Relaxed surfaces of ZnGa3 (Pm-3m)

Miller indices refer to the conventional cell with roughly a = 4.1 Å. A slab's termination, or an adsorbate's site, needn't be the most stable one. Unless it was free, the lattice is the bulk crystal's, which may come from another functional.

A (111) slab with N added as an adsorbate (9 Ga, 1 N and 3 Zn atoms), relaxed in RPBE with the first 8 atoms held:
13
Lattice="5.9597 0 0 2.9799 5.1613 0 0 0 18.8061" pbc="T T F"
Ga 1.505 0.869 5.709
Ga 4.454 0.869 5.709
Ga 2.98 3.423 5.709
Zn 5.96 3.441 5.773
Zn 2.98 1.72 8.153
Ga 5.96 1.72 8.153
Ga 4.47 4.301 8.153
Ga 7.45 4.301 8.153
Ga 1.648 2.489 10.528
Ga 4.637 2.372 10.702
Ga 6.224 5.12 10.702
Zn 5.896 0.037 10.865
N 4.584 4.235 11.152

A (111) slab with N added as an adsorbate (9 Ga, 1 N and 3 Zn atoms), relaxed in RPBE with the first 8 atoms held:
13
Lattice="5.9597 0 0 2.9799 5.1613 0 0 0 18.8061" pbc="T T F"
Ga 1.505 0.869 5.709
Ga 4.454 0.869 5.709
Ga 2.98 3.423 5.709
Zn 5.96 3.441 5.773
Zn 2.98 1.72 8.153
Ga 5.96 1.72 8.153
Ga 4.47 4.301 8.153
Ga 7.45 4.301 8.153
Ga 4.403 2.542 10.449
Ga 7.366 2.575 10.859
Ga 5.913 5.092 10.859
Zn 8.621 4.977 10.978
N 1.32 0.762 11.469

A (111) slab (9 Ga and 3 Zn atoms), relaxed in RPBE with the first 8 atoms held:
12
Lattice="5.9597 0 0 2.9799 5.1613 0 0 0 18.8061" pbc="T T F"
Ga 1.505 0.869 5.709
Ga 4.454 0.869 5.709
Ga 2.98 3.423 5.709
Zn 5.96 3.441 5.773
Zn 2.98 1.72 8.153
Ga 5.96 1.72 8.153
Ga 4.47 4.301 8.153
Ga 7.45 4.301 8.153
Zn 5.959 0 10.479
Ga 2.981 0.012 10.569
Ga 1.513 2.567 10.58
Ga 4.46 2.573 10.569
